Relaxed structures from a DFT study of an adlayer of atomic F on W(110)

They can include metastable forms and reference structures, such as a clean host or a free molecule. Learned potentials proposed many of the starting structures, and made any amorphous part.

A slab (F20W64), relaxed in rev-vdW-DF2 with the first 32 atoms held:
84
Lattice="10.9878 0 0 -3.6626 10.3594 0 0 0 22.5" pbc="T T F"
W 0 0 6
W 2.747 0 6
W 5.494 0 6
W 8.241 0 6
W -0.916 2.59 6
W 1.831 2.59 6
W 4.578 2.59 6
W 7.325 2.59 6
W -1.831 5.18 6
W 0.916 5.18 6
W 3.663 5.18 6
W 6.41 5.18 6
W -2.747 7.769 6
W 0 7.769 6
W 2.747 7.769 6
W 5.494 7.769 6
W 0.916 1.295 8.243
W 3.663 1.295 8.243
W 6.41 1.295 8.243
W 9.156 1.295 8.243
W 0 3.885 8.243
W 2.747 3.885 8.243
W 5.494 3.885 8.243
W 8.241 3.885 8.243
W -0.916 6.475 8.243
W 1.831 6.475 8.243
W 4.578 6.475 8.243
W 7.325 6.475 8.243
W -1.831 9.064 8.243
W 0.916 9.064 8.243
W 3.663 9.064 8.243
W 6.41 9.064 8.243
W 2.747 0 10.447
W 1.83 2.575 10.423
W 0.916 5.18 10.433
W 0.001 7.784 10.423
W 5.51 0.001 10.536
W 4.591 2.591 10.515
W 7.341 2.587 10.501
W 10.07 2.584 10.482
W 3.679 5.169 10.513
W 6.41 5.179 10.496
W 9.141 5.191 10.512
W 2.749 7.775 10.482
W 5.477 7.771 10.501
W 8.227 7.768 10.516
W 7.309 10.358 10.536
W 8.241 -0.001 10.573
W 0.07 3.892 12.545
W 1.762 6.468 12.547
W 3.556 1.28 12.645
W 2.608 3.834 12.647
W -0.777 6.526 12.645
W -1.724 9.08 12.645
W 0.999 1.309 12.727
W 6.514 1.282 12.714
W 5.583 3.855 12.731
W 7.236 6.505 12.73
W 0.833 9.051 12.727
W 6.304 9.076 12.714
W 9.248 1.482 12.816
W 8.197 3.924 12.752
W 4.621 6.434 12.753
W 3.572 8.876 12.816
F 4.835 0.504 14.025
F 3.896 3.014 14.019
F -1.117 4.797 13.969
F 2.947 5.561 13.972
F -2.068 7.344 14.017
F -3.003 9.851 14.025
F 7.135 0.105 14.247
F 5.684 10.254 14.248
F 2.311 1.25 14.347
F -0.2 1.809 14.294
F 6.181 2.605 14.308
F 1.299 3.81 14.288
F 5.204 5.141 14.319
F 7.615 5.216 14.318
F 0.528 6.548 14.289
F 6.638 7.753 14.308
F 2.03 8.543 14.292
F -0.482 9.108 14.347
F 8.577 2.681 14.385
F 4.242 7.676 14.386

A slab (F20W64), relaxed in rev-vdW-DF2 with the first 32 atoms held:
84
Lattice="10.9878 0 0 -3.6626 10.3594 0 0 0 22.5" pbc="T T F"
W 0 0 6
W 2.747 0 6
W 5.494 0 6
W 8.241 0 6
W -0.916 2.59 6
W 1.831 2.59 6
W 4.578 2.59 6
W 7.325 2.59 6
W -1.831 5.18 6
W 0.916 5.18 6
W 3.663 5.18 6
W 6.41 5.18 6
W -2.747 7.769 6
W 0 7.769 6
W 2.747 7.769 6
W 5.494 7.769 6
W 0.916 1.295 8.243
W 3.663 1.295 8.243
W 6.41 1.295 8.243
W 9.156 1.295 8.243
W 0 3.885 8.243
W 2.747 3.885 8.243
W 5.494 3.885 8.243
W 8.241 3.885 8.243
W -0.916 6.475 8.243
W 1.831 6.475 8.243
W 4.578 6.475 8.243
W 7.325 6.475 8.243
W -1.831 9.064 8.243
W 0.916 9.064 8.243
W 3.663 9.064 8.243
W 6.41 9.064 8.243
W 2.747 0 10.433
W 1.832 2.59 10.434
W 0.916 5.18 10.433
W 0 7.769 10.433
W 5.504 0.002 10.523
W 8.241 0 10.495
W 4.588 2.592 10.523
W 7.325 2.59 10.495
W 10.063 2.587 10.523
W 3.672 5.182 10.523
W 6.41 5.18 10.496
W 9.147 5.177 10.523
W 2.756 7.772 10.523
W 5.494 7.769 10.496
W 8.232 7.767 10.523
W 7.316 10.357 10.523
W 1.032 1.31 12.654
W 3.546 1.277 12.653
W 6.486 1.264 12.74
W 9.081 1.325 12.74
W 0.116 3.901 12.653
W 2.631 3.87 12.652
W 5.571 3.854 12.741
W 8.165 3.916 12.74
W 4.655 6.444 12.74
W -0.799 6.49 12.653
W 1.716 6.458 12.653
W 7.249 6.506 12.741
W 0.8 9.049 12.654
W 3.74 9.034 12.741
W -1.714 9.08 12.653
W 6.334 9.095 12.741
F 4.807 0.443 14.028
F -0.229 2.146 14.026
F 3.894 3.035 14.024
F -1.145 4.735 14.027
F 2.977 5.623 14.026
F -2.06 7.325 14.027
F 2.061 8.213 14.026
F -2.975 9.918 14.026
F 9.435 0.026 14.323
F 2.29 1.297 14.349
F 6.133 2.563 14.323
F 8.521 2.616 14.323
F 1.374 3.884 14.348
F 5.216 5.153 14.323
F 7.604 5.206 14.323
F 0.458 6.476 14.348
F 4.3 7.743 14.323
F 6.689 7.797 14.323
F -0.458 9.064 14.349
F 3.384 10.334 14.323

A slab (F22W64), relaxed in rev-vdW-DF2 with the first 32 atoms held:
86
Lattice="10.9878 0 0 -3.6626 10.3594 0 0 0 22.5" pbc="T T F"
W 0 0 6
W 2.747 0 6
W 5.494 0 6
W 8.241 0 6
W -0.916 2.59 6
W 1.831 2.59 6
W 4.578 2.59 6
W 7.325 2.59 6
W -1.831 5.18 6
W 0.916 5.18 6
W 3.663 5.18 6
W 6.41 5.18 6
W -2.747 7.769 6
W 0 7.769 6
W 2.747 7.769 6
W 5.494 7.769 6
W 0.916 1.295 8.243
W 3.663 1.295 8.243
W 6.41 1.295 8.243
W 9.156 1.295 8.243
W 0 3.885 8.243
W 2.747 3.885 8.243
W 5.494 3.885 8.243
W 8.241 3.885 8.243
W -0.916 6.475 8.243
W 1.831 6.475 8.243
W 4.578 6.475 8.243
W 7.325 6.475 8.243
W -1.831 9.064 8.243
W 0.916 9.064 8.243
W 3.663 9.064 8.243
W 6.41 9.064 8.243
W -0.915 2.59 10.387
W -1.822 5.21 10.438
W 7.316 10.329 10.438
W 5.491 0.021 10.47
W 8.219 0.011 10.497
W 1.841 2.569 10.518
W 4.578 2.59 10.494
W 7.315 2.611 10.518
W 0.938 5.168 10.497
W 3.665 5.159 10.47
W 6.422 5.19 10.546
W 5.495 7.738 10.536
W -2.747 7.769 10.489
W -0.001 7.801 10.536
W 2.747 7.769 10.466
W -0.929 10.349 10.546
W 0.757 1.246 12.63
W 9.239 1.363 12.618
W -0.083 3.817 12.619
W 8.398 3.933 12.63
W 1.867 6.519 12.641
W 3.626 9.019 12.641
W 3.738 1.249 12.734
W 5.418 3.929 12.735
W -0.919 6.431 12.68
W 6.412 9.108 12.68
W 6.311 1.317 12.838
W 2.844 3.861 12.838
W 4.442 6.335 12.774
W 1.052 9.204 12.774
W 7.481 6.534 12.872
W -1.988 9.004 12.873
F 0.424 5.364 13.936
F 5.07 10.175 13.936
F 1.965 0.475 14.039
F 8.023 2.315 13.953
F 1.133 2.864 13.954
F 7.191 4.704 14.039
F 0.62 7.531 13.963
F 4.873 8.008 13.963
F 10.441 1.344 14.31
F 3.4 2.399 14.324
F 5.756 2.78 14.325
F -1.285 3.836 14.31
F 3.051 6.657 14.29
F 2.443 8.882 14.289
F 4.995 5.198 14.365
F -1.981 6.23 14.377
F 7.474 9.308 14.378
F 0.498 10.341 14.365
F 6.613 0.651 14.604
F 2.544 4.528 14.603
F 6.783 7.04 14.58
F -1.29 8.497 14.581

A slab (F22W64), relaxed in rev-vdW-DF2 with the first 32 atoms held:
86
Lattice="10.9878 0 0 -3.6626 10.3594 0 0 0 22.5" pbc="T T F"
W 0 0 6
W 2.747 0 6
W 5.494 0 6
W 8.241 0 6
W -0.916 2.59 6
W 1.831 2.59 6
W 4.578 2.59 6
W 7.325 2.59 6
W -1.831 5.18 6
W 0.916 5.18 6
W 3.663 5.18 6
W 6.41 5.18 6
W -2.747 7.769 6
W 0 7.769 6
W 2.747 7.769 6
W 5.494 7.769 6
W 0.916 1.295 8.243
W 3.663 1.295 8.243
W 6.41 1.295 8.243
W 9.156 1.295 8.243
W 0 3.885 8.243
W 2.747 3.885 8.243
W 5.494 3.885 8.243
W 8.241 3.885 8.243
W -0.916 6.475 8.243
W 1.831 6.475 8.243
W 4.578 6.475 8.243
W 7.325 6.475 8.243
W -1.831 9.064 8.243
W 0.916 9.064 8.243
W 3.663 9.064 8.243
W 6.41 9.064 8.243
W -0.916 2.59 10.387
W 1.857 2.608 10.438
W 7.3 2.57 10.437
W 2.752 0.015 10.545
W 4.578 2.59 10.489
W 0.897 5.196 10.497
W 3.692 5.189 10.537
W 6.403 5.164 10.546
W 9.133 5.181 10.518
W -2.747 7.769 10.493
W -0.021 7.764 10.47
W 2.747 7.769 10.466
W 5.514 7.774 10.47
W 1.801 10.35 10.535
W 4.596 10.342 10.496
W -3.64 10.357 10.518
W 9.191 1.396 12.618
W 0.908 1.459 12.629
W 8.248 3.72 12.631
W -0.037 3.784 12.618
W 1.86 6.523 12.642
W 3.632 9.015 12.64
W 6.448 1.311 12.681
W 2.706 3.866 12.68
W 7.257 6.531 12.735
W -1.765 9.006 12.733
W -0.97 6.556 12.837
W 4.665 6.65 12.774
W 0.83 8.889 12.773
W 6.463 8.979 12.838
W 3.667 1.46 12.873
W 5.489 3.716 12.873
F 7.904 0.4 13.935
F 1.254 4.775 13.937
F 2.038 0.575 14.036
F 10.496 0.565 13.951
F -1.339 4.611 13.955
F 7.116 4.597 14.041
F 3.231 5.685 13.962
F 2.261 9.857 13.962
F 8.771 2.521 14.312
F 0.381 2.655 14.309
F 8.455 6.592 14.324
F 1.598 7.688 14.29
F 3.897 7.854 14.289
F -2.96 8.942 14.325
F 6.28 2.375 14.38
F 2.871 2.797 14.377
F 5.921 6.505 14.366
F -0.428 9.028 14.363
F 4.371 0.969 14.582
F 4.777 4.206 14.58
F -0.239 6.496 14.602
F 5.736 9.041 14.604

A slab (F22W64), relaxed in rev-vdW-DF2 with the first 32 atoms held:
86
Lattice="10.9878 0 0 -3.6626 10.3594 0 0 0 22.5" pbc="T T F"
W 0 0 6
W 2.747 0 6
W 5.494 0 6
W 8.241 0 6
W -0.916 2.59 6
W 1.831 2.59 6
W 4.578 2.59 6
W 7.325 2.59 6
W -1.831 5.18 6
W 0.916 5.18 6
W 3.663 5.18 6
W 6.41 5.18 6
W -2.747 7.769 6
W 0 7.769 6
W 2.747 7.769 6
W 5.494 7.769 6
W 0.916 1.295 8.243
W 3.663 1.295 8.243
W 6.41 1.295 8.243
W 9.156 1.295 8.243
W 0 3.885 8.243
W 2.747 3.885 8.243
W 5.494 3.885 8.243
W 8.241 3.885 8.243
W -0.916 6.475 8.243
W 1.831 6.475 8.243
W 4.578 6.475 8.243
W 7.325 6.475 8.243
W -1.831 9.064 8.243
W 0.916 9.064 8.243
W 3.663 9.064 8.243
W 6.41 9.064 8.243
W 4.566 2.577 10.431
W 2.768 7.783 10.447
W -0.911 2.579 10.541
W 1.818 2.582 10.477
W 7.323 2.59 10.49
W 0.91 5.168 10.458
W 3.659 5.186 10.461
W 6.416 5.189 10.511
W 9.158 5.17 10.485
W -2.736 7.766 10.503
W -0.013 7.768 10.483
W 5.512 7.789 10.478
W -0.917 10.349 10.535
W -3.658 10.358 10.533
W 1.843 10.353 10.473
W 4.582 10.356 10.542
W 5.422 3.807 12.583
W 1.811 6.499 12.556
W 4.644 6.541 12.635
W 6.348 1.247 12.689
W 9.135 1.28 12.656
W 0.976 1.418 12.748
W 3.68 1.352 12.731
W 2.759 3.806 12.671
W 8.3 3.924 12.682
W -1.849 9.028 12.693
W 1.034 9.084 12.675
W 0.122 4.007 12.835
W -0.951 6.352 12.756
W 7.394 6.557 12.814
W 6.353 8.959 12.78
W 3.618 8.925 12.864
F 3.236 5.516 13.763
F -0.367 7.99 13.903
F 10.477 0.396 13.97
F 6.626 2.984 13.965
F 5.584 5.392 14.034
F -0.147 10.088 14.008
F 7.588 0.853 14.202
F 8.946 2.747 14.194
F 4.111 3.445 14.229
F 5.108 1.264 14.306
F 2.298 1.559 14.335
F 0.14 2.5 14.257
F 1.632 4.103 14.316
F 7.782 4.914 14.311
F -2.182 6.846 14.313
F 4.016 7.483 14.339
F 5.1 9.38 14.303
F -0.537 5.123 14.41
F 1.425 6.761 14.435
F 6.659 7.653 14.395
F 2.238 9.176 14.386
F -2.429 9.377 14.501

A slab (F22W64), relaxed in rev-vdW-DF2 with the first 32 atoms held:
86
Lattice="10.9878 0 0 -3.6626 10.3594 0 0 0 22.5" pbc="T T F"
W 0 0 6
W 2.747 0 6
W 5.494 0 6
W 8.241 0 6
W -0.916 2.59 6
W 1.831 2.59 6
W 4.578 2.59 6
W 7.325 2.59 6
W -1.831 5.18 6
W 0.916 5.18 6
W 3.663 5.18 6
W 6.41 5.18 6
W -2.747 7.769 6
W 0 7.769 6
W 2.747 7.769 6
W 5.494 7.769 6
W 0.916 1.295 8.243
W 3.663 1.295 8.243
W 6.41 1.295 8.243
W 9.156 1.295 8.243
W 0 3.885 8.243
W 2.747 3.885 8.243
W 5.494 3.885 8.243
W 8.241 3.885 8.243
W -0.916 6.475 8.243
W 1.831 6.475 8.243
W 4.578 6.475 8.243
W 7.325 6.475 8.243
W -1.831 9.064 8.243
W 0.916 9.064 8.243
W 3.663 9.064 8.243
W 6.41 9.064 8.243
W 5.504 0.03 10.438
W 3.653 5.148 10.438
W 2.747 7.769 10.387
W 2.76 0.01 10.546
W -0.915 2.589 10.466
W 1.832 2.557 10.536
W 4.578 2.589 10.49
W 7.324 2.621 10.536
W -1.834 5.2 10.47
W 0.894 5.19 10.496
W 6.397 5.168 10.546
W 5.503 7.747 10.518
W -2.747 7.769 10.493
W -0.009 7.79 10.518
W 4.6 10.347 10.497
W 7.327 10.337 10.47
W 9.192 1.337 12.641
W -0.036 3.839 12.64
W 4.42 6.425 12.63
W 1.914 6.54 12.618
W 3.579 8.996 12.619
W 1.073 9.11 12.629
W 6.406 1.25 12.682
W 2.75 3.926 12.681
W 7.402 6.428 12.734
W -1.909 9.107 12.735
W 0.777 1.153 12.773
W 8.378 4.023 12.773
W -1.013 6.497 12.838
W 6.506 9.039 12.838
W 3.819 1.352 12.872
W 5.337 3.823 12.873
F 7.749 0.183 13.938
F 1.407 4.993 13.937
F 7.946 2.35 13.963
F 1.209 2.826 13.962
F 5.627 5.652 14.039
F 0.698 7.492 13.954
F 4.795 8.043 13.954
F -0.134 9.882 14.038
F 10.374 1.475 14.29
F -1.218 3.701 14.289
F 3.116 6.52 14.31
F 7.06 7.575 14.325
F -1.569 7.959 14.325
F 2.377 9.014 14.311
F 1.333 0.017 14.365
F 5.343 1.049 14.379
F 3.811 4.124 14.378
F 7.823 5.159 14.364
F 3.118 1.859 14.579
F 6.036 3.316 14.58
F -0.715 5.83 14.604
F 6.207 9.705 14.605

A slab (F26W64), relaxed in rev-vdW-DF2 with the first 32 atoms held:
90
Lattice="10.9878 0 0 -3.6626 10.3594 0 0 0 22.5" pbc="T T F"
W 0 0 6
W 2.747 0 6
W 5.494 0 6
W 8.241 0 6
W -0.916 2.59 6
W 1.831 2.59 6
W 4.578 2.59 6
W 7.325 2.59 6
W -1.831 5.18 6
W 0.916 5.18 6
W 3.663 5.18 6
W 6.41 5.18 6
W -2.747 7.769 6
W 0 7.769 6
W 2.747 7.769 6
W 5.494 7.769 6
W 0.916 1.295 8.243
W 3.663 1.295 8.243
W 6.41 1.295 8.243
W 9.156 1.295 8.243
W 0 3.885 8.243
W 2.747 3.885 8.243
W 5.494 3.885 8.243
W 8.241 3.885 8.243
W -0.916 6.475 8.243
W 1.831 6.475 8.243
W 4.578 6.475 8.243
W 7.325 6.475 8.243
W -1.831 9.064 8.243
W 0.916 9.064 8.243
W 3.663 9.064 8.243
W 6.41 9.064 8.243
W 4.552 2.593 10.415
W 10.046 2.593 10.415
W -3.636 10.357 10.415
W 1.858 10.357 10.415
W 1.839 2.604 10.537
W 7.332 2.604 10.537
W 0.917 5.184 10.496
W 3.63 5.184 10.48
W 6.411 5.184 10.496
W 9.124 5.184 10.48
W -2.715 7.766 10.48
W -0.002 7.766 10.496
W 2.779 7.766 10.48
W 5.492 7.766 10.496
W -0.923 10.346 10.537
W 4.571 10.346 10.537
W -0.119 3.809 12.595
W 5.375 3.809 12.595
W 1.034 9.14 12.595
W 6.528 9.14 12.595
W 0.821 1.222 12.682
W 6.314 1.222 12.682
W 3.757 1.369 12.682
W 9.251 1.369 12.682
W -1.027 6.397 12.817
W 4.467 6.397 12.817
W 1.942 6.554 12.817
W 7.436 6.553 12.818
W 2.913 3.957 13.045
W 8.407 3.957 13.045
W -1.998 8.993 13.044
W 3.496 8.993 13.043
F 0.608 5.305 13.773
F 6.102 5.305 13.773
F 0.309 7.644 13.773
F 5.803 7.644 13.774
F 1.063 2.896 13.9
F 6.556 2.896 13.901
F -0.146 10.054 13.901
F 5.349 10.054 13.902
F 1.58 0.412 14.293
F 7.075 0.412 14.293
F -0.457 1.296 14.275
F 5.037 1.295 14.275
F 2.999 2.178 14.295
F 8.492 2.179 14.294
F -0.964 3.795 14.406
F 4.529 3.795 14.406
F 1.882 9.155 14.405
F 7.376 9.155 14.405
F -1.221 6.162 14.672
F 4.273 6.162 14.672
F 2.137 6.787 14.672
F 7.631 6.787 14.672
F 2.41 4.486 14.798
F 7.904 4.486 14.799
F -1.493 8.463 14.797
F 4.001 8.463 14.796
